Relaxed point defects in Mg2ZnS3 (Cmc21)

Each is one defect in a periodic cell, named by the atoms that it adds and removes. Nearby atoms may have rearranged, and its site needn't be the most stable one. Unless it was free, the lattice is the bulk crystal's, which may come from another functional.

S in place of one Mg atom (Mg23S37Zn12, charge +1, atomic moments summing to 0.7 μB), loosely relaxed in r2SCAN:
72
Lattice="11.8678 0 0 0 0 12.7715 5.9339 -10.2751 6.3857" pbc="T T T"
S 4.027 -1.197 2.444
S 7.855 -1.17 2.444
S 11.875 -1.04 2.352
Mg 1.962 -2.263 3.194
Zn 5.947 -2.307 3.183
Mg 9.908 -2.262 3.187
S 11.872 -5.799 5.529
S 5.963 -2.368 5.537
S 3.98 -5.663 5.619
S 9.95 -2.296 5.639
S 1.924 -2.239 5.639
S 7.73 -5.756 5.668
Zn 11.891 -7.985 6.378
Mg 15.786 -7.962 6.399
Mg 9.962 -4.617 6.41
Mg 13.798 -4.564 6.383
Zn 5.782 -4.484 6.445
Mg 7.913 -1.155 6.389
Mg 3.993 -1.143 6.358
Zn 11.87 -1.137 6.383
S 7.511 -7.775 6.494
S 11.904 -7.895 8.724
S 11.863 -1.068 8.734
S 15.89 -8.006 8.831
S 9.944 -4.602 8.838
S 13.769 -4.585 8.829
S 5.912 -4.492 8.753
S 4.035 -1.177 8.807
S 7.851 -1.179 8.832
S 7.842 -7.983 8.91
Mg 9.979 -9.139 9.51
Zn 5.875 -9.159 9.619
Mg 13.834 -9.118 9.578
Mg 3.945 -5.68 9.596
Zn 11.869 -5.726 9.593
Mg 7.883 -5.614 9.633
Mg 1.976 -2.254 9.556
Zn 5.932 -2.293 9.587
Mg 9.906 -2.261 9.575
S 5.937 -9.213 11.945
S 11.873 -5.771 11.932
S 5.964 -2.373 11.932
S 9.972 -9.099 11.962
S 13.792 -9.103 12.024
S 4.019 -5.667 12.035
S 1.94 -2.228 12.008
S 9.992 -2.214 12.028
S 7.865 -5.666 12.061
Mg 7.926 -8.021 12.732
Zn 11.873 -7.964 12.755
Mg 15.838 -7.996 12.76
Mg 9.931 -4.559 12.784
Mg 13.829 -4.563 12.757
Zn 5.931 -4.546 12.784
Mg 4.009 -1.163 12.767
Mg 7.907 -1.15 12.767
Zn 11.923 -1.141 12.796
S 11.873 -7.912 15.098
S 5.933 -4.5 15.138
S 7.884 -8.062 15.184
S 15.885 -8.015 15.212
S 9.941 -4.603 15.246
S 13.764 -4.582 15.203
Zn 5.946 -9.139 15.836
Mg 7.887 -5.747 15.848
Mg 13.821 -9.121 15.943
Mg 3.948 -5.679 15.934
Mg 9.946 -9.137 15.973
Zn 11.872 -5.74 15.951
S 5.906 -9.152 18.26
S 10.054 -9.147 18.39
S 13.806 -9.107 18.392

Mg in place of one S atom (Mg25S35Zn12, charge -5, atomic moments summing to 0.3 μB), loosely relaxed in r2SCAN:
72
Lattice="11.8678 0 0 0 0 12.7715 5.9339 -10.2751 6.3857" pbc="T T T"
S 11.882 -1.378 2.391
S 7.897 -1.053 2.42
S 3.974 -1.214 2.514
Mg 9.819 -2.384 3.149
Zn 5.99 -2.184 3.193
Mg 1.965 -2.385 3.451
S 4.288 -5.64 5.265
S 6.03 -2.218 5.528
S 7.945 -5.644 5.625
S 10.033 -2.244 5.569
S 9.966 -9.101 5.661
S 11.961 -5.842 5.678
S 2.243 -2.816 5.823
Mg 15.817 -7.969 5.873
Zn 6.002 -4.45 6.277
Mg 8.051 -1.038 6.275
Mg 7.912 -7.976 6.414
Mg 10.006 -4.538 6.426
Mg 3.927 -1.156 6.369
Zn 11.934 -8.028 6.545
Zn 0.982 -0.776 6.529
Mg 14.176 -5.163 6.751
S 15.025 -7.286 7.968
S 5.87 -4.355 8.616
S 7.875 -8.079 8.769
S 7.894 -1.202 8.75
S 11.807 -1.142 8.836
S 11.892 -8.023 8.872
S 9.835 -4.696 8.875
S 4.004 -1.114 8.851
S 13.755 -4.526 9.131
Zn 5.937 -2.235 9.53
Mg 9.855 -9.1 9.622
Mg 7.602 -5.835 9.632
Zn 11.828 -5.795 9.592
Mg 9.889 -2.37 9.599
Mg 1.934 -2.201 9.623
Mg 14.553 -8.964 9.71
Mg 4.095 -5.803 9.689
Zn 5.647 -7.773 10.421
Mg 17.281 -10.254 10.881
S 5.923 -2.315 11.905
S 11.793 -5.757 11.972
S 9.823 -9.078 12.061
S 13.753 -8.948 12.133
S 7.874 -5.666 12.074
S 9.933 -2.263 12.06
S 1.925 -2.169 12.073
S 3.926 -5.523 12.267
Mg 7.338 -8.352 12.574
Mg 16.108 -8.031 12.669
Zn 5.982 -4.542 12.723
Zn 11.745 -7.98 12.77
Mg 9.861 -4.594 12.822
Mg 13.708 -4.499 12.782
Mg 3.979 -1.135 12.838
Mg 7.887 -1.141 12.761
Zn 11.856 -1.128 12.867
S 6.039 -4.374 15.082
S 7.773 -8.05 15.19
S 11.783 -7.908 15.155
S 13.724 -4.634 15.223
S 15.861 -8.051 15.268
S 9.937 -4.718 15.271
Mg 4.021 -5.641 15.638
Mg 13.767 -9.143 15.791
Zn 5.917 -9.232 15.961
Mg 9.823 -9.08 15.982
Mg 7.846 -5.76 15.955
Zn 11.896 -5.772 16.109
S 13.696 -9.196 18.212
S 5.974 -9.249 18.333
